Relaxed structures from a DFT study of a Ge dangling bond (backed by three Ge) near the interface of HfO2 on Ge(001)

They can include metastable forms and reference structures, such as a clean host or a free molecule. Learned potentials proposed many of the starting structures, and made any amorphous part.

A reaction's end (Ge88H5Hf37O86, charge +1), relaxed in HSE06:
216
Lattice="11.3521 0 0 0 11.3521 0 -0.0988 -0.4446 27.7928" pbc="T T T"
Ge 5.273 3.131 0.213
Ge 0.391 2.465 0.495
Ge 5.814 7.948 0.534
Ge 11.064 8.802 0.456
Ge 2.693 0.079 0.646
Ge 3.393 4.899 0.56
Ge 8.078 5.491 0.591
Ge 8.756 11.324 0.721
Ge 9.793 7.022 1.661
Ge 7.063 9.791 1.726
Ge 4.285 1.5 1.842
Ge 1.512 4.123 1.923
Ge 4.146 6.848 1.928
Ge 6.793 4.013 2.011
Ge 1.305 9.914 1.968
Ge 10.09 1.437 2.07
Ge 11.291 5.609 3.121
Ge 8.475 8.415 3.24
Ge 5.64 11.267 3.158
Ge 8.465 2.786 3.329
Ge 2.771 8.409 3.253
Ge 2.809 2.685 3.41
Ge 5.617 5.598 3.446
Ge 0.004 11.278 3.503
Ge 1.347 6.974 4.635
Ge 4.236 9.86 4.638
Ge 7.076 1.264 4.66
Ge 9.908 4.24 4.676
Ge 7.074 7.047 4.74
Ge 9.863 9.808 4.734
Ge 4.205 4.139 4.785
Ge 1.434 1.335 4.869
Ge 5.679 2.708 6.118
Ge 2.76 5.592 6.119
Ge 11.317 8.386 6.107
Ge 5.639 8.471 6.133
Ge 8.464 11.25 6.137
Ge 11.31 2.81 6.159
Ge 8.505 5.633 6.152
Ge 2.876 11.235 6.191
Ge 9.884 1.344 7.52
Ge 7.081 4.163 7.511
Ge 4.2 7.014 7.498
Ge 1.395 9.799 7.513
Ge 4.292 1.328 7.582
Ge 1.389 4.208 7.577
Ge 9.926 7.022 7.584
Ge 7.074 9.858 7.564
Ge -0.032 -0.109 8.921
Ge 5.631 5.59 8.924
Ge 5.702 -0.078 9.025
Ge 2.843 2.777 8.971
Ge 8.508 2.788 8.976
Ge -0.015 5.615 9.031
Ge 2.786 8.396 8.977
Ge 8.521 8.476 9.007
Ge 1.388 1.319 10.28
Ge 7.072 7.009 10.297
Ge 4.243 9.808 10.317
Ge 7.141 1.36 10.397
Ge 4.236 4.214 10.406
Ge 9.947 4.166 10.405
Ge 1.374 7.038 10.458
Ge 9.963 9.879 10.455
Ge 2.798 -0.1 11.696
Ge 0.033 2.683 11.807
Ge 5.68 2.761 11.795
Ge 8.516 5.674 11.762
Ge 5.641 8.389 11.757
Ge 8.611 0.03 11.889
Ge 2.756 5.581 11.879
Ge 0.013 8.477 11.977
Ge 7.057 9.929 13.042
Ge 4.159 1.339 13.068
Ge 7.244 4.099 13.108
Ge 4.204 7.003 13.218
Ge 1.329 4.143 13.265
Ge 9.908 7.009 13.334
Ge 1.492 9.966 13.302
Ge 10.068 1.364 13.42
Ge 5.891 5.668 14.347
Ge 5.524 -0.132 14.412
Ge 10.828 5.099 14.536
Ge 8.196 8.385 14.534
Ge 2.696 2.574 14.607
Ge 9.088 3.325 14.582
Ge 3.209 8.777 14.625
O 6.821 7.206 14.703
Ge 0.388 0.167 14.95
O 4.424 10.03 15.202
H 6.314 0.591 15.504
O 1.607 1.407 15.518
O 3.92 3.118 15.656
H 11.283 5.317 15.97
O 5.889 5.266 16.053
O 8.637 3.068 16.241
O 3.088 5.62 16.163
O 2.652 8.423 16.2
O 8.028 8.833 16.223
O 11.069 10.754 16.336
O 8.529 5.96 16.703
Hf 6.698 7.152 16.898
O 0.197 7.748 16.908
O 5.022 8.036 17.221
Hf 4.13 4.366 17.314
O 4.377 0.699 17.444
Hf 1.985 6.767 17.363
O 2.251 10.626 17.392
O 5.874 3.051 17.465
Hf 7.576 4.226 17.547
Hf 4.216 9.831 17.529
O 8.26 0.543 17.576
O 2.385 3.212 17.837
O 6.206 10.395 17.787
O 0.377 5.558 17.931
Hf 0.55 9.534 17.892
Hf 2.473 1.18 17.968
Hf 6.3 1.158 18.053
Hf 9.977 6.793 18.123
Hf 8.255 9.903 18.16
O 6.037 5.63 18.392
O 9.975 8.849 18.35
O 7.71 7.775 18.567
O 0.465 1.266 18.652
Hf 9.729 1.546 18.72
O 3.033 5.559 18.716
O 2.016 8.23 18.814
O 10.453 3.514 18.934
O 7.985 2.715 19.005
O 8.502 5.277 19.043
Hf 1.015 4.041 19.123
O 9.736 11.033 19.462
O 4.062 9.85 19.56
O 0.925 10.241 19.815
O 5.753 0.872 19.93
O 2.856 1.041 19.917
O 4.291 3.623 19.904
Hf 6.919 6.494 19.979
O 10.366 6.715 20.059
O 7.537 10.098 20.066
Hf 9.112 3.977 20.525
O 5.958 8.133 20.609
Hf 0.827 0.762 20.745
O 1.398 5.267 20.74
Hf 3.47 5.354 20.722
Hf 2.42 9.059 20.706
O 9.962 1.854 20.812
O 1.166 2.781 20.798
Hf 5.652 10.215 20.785
Hf 4.444 2.026 21.005
O 3.34 7.282 21.278
Hf 9.13 10.329 21.27
O 7.931 5.475 21.388
O 5.416 5.739 21.456
O 10.518 4.541 21.825
Hf 10.83 6.736 21.964
O 0.819 8.344 22.046
O 9.34 8.488 22.004
O 8.073 3.108 22.138
O 4.068 9.504 22.086
O 1.912 10.839 22.058
O 10.785 -0.193 22.205
O 5.317 0.301 22.354
Hf 5.061 7.683 22.413
O 8.16 0.23 22.48
O 3.164 1.75 22.536
Hf 1.035 3.976 22.485
O 3.07 4.379 22.476
O 5.35 3.122 22.597
Hf 6.742 4.552 22.773
O 6.683 9.268 22.776
Hf 9.505 1.847 22.869
O 0.192 2.15 23.292
Hf 3.508 -0.12 23.381
O 0.798 5.839 23.412
O 6.681 6.713 23.424
Hf 0.544 9.835 23.4
O 9.498 6.449 23.525
Hf 8.274 8.139 23.796
Hf 6.634 -0.249 23.945
Hf 3.787 3.222 23.994
O 2.336 9.796 24.323
O 4.519 7.489 24.359
O 10.269 9.066 24.435
O 9.392 3.354 24.491
O 1.781 3.695 24.566
O 9.233 0.929 24.707
O 7.238 4.591 24.747
O 4.871 10.421 24.708
O 2.963 1.386 24.938
O 6.664 1.566 24.892
O 4.719 4.753 24.872
O 0.227 -0.113 25.03
O 7.917 9.865 24.993
Hf 0.993 1.779 25.15
Hf 9.231 5.338 25.172
Hf 5.958 6.278 25.348
Hf 1.405 5.711 25.394
O 8.016 6.992 25.56
Hf 3.559 8.818 25.622
Hf 9.713 10.589 25.637
Hf 8.194 2.343 25.789
O 2.096 7.499 25.786
O 10.953 5.675 26.091
O 11.132 2.426 26.662
O 5.151 7.799 26.698
O 2.481 4.881 26.893
H 0.278 7.983 26.933
O 8.55 4.112 26.991
O 8.497 0.553 27.065
H 5.478 10.837 27.216
H 6.095 -0.096 27.26
O 3.301 9.929 27.273
O 1.477 0.814 27.639
O 9.861 9.748 27.625
O 6.627 6.047 27.662
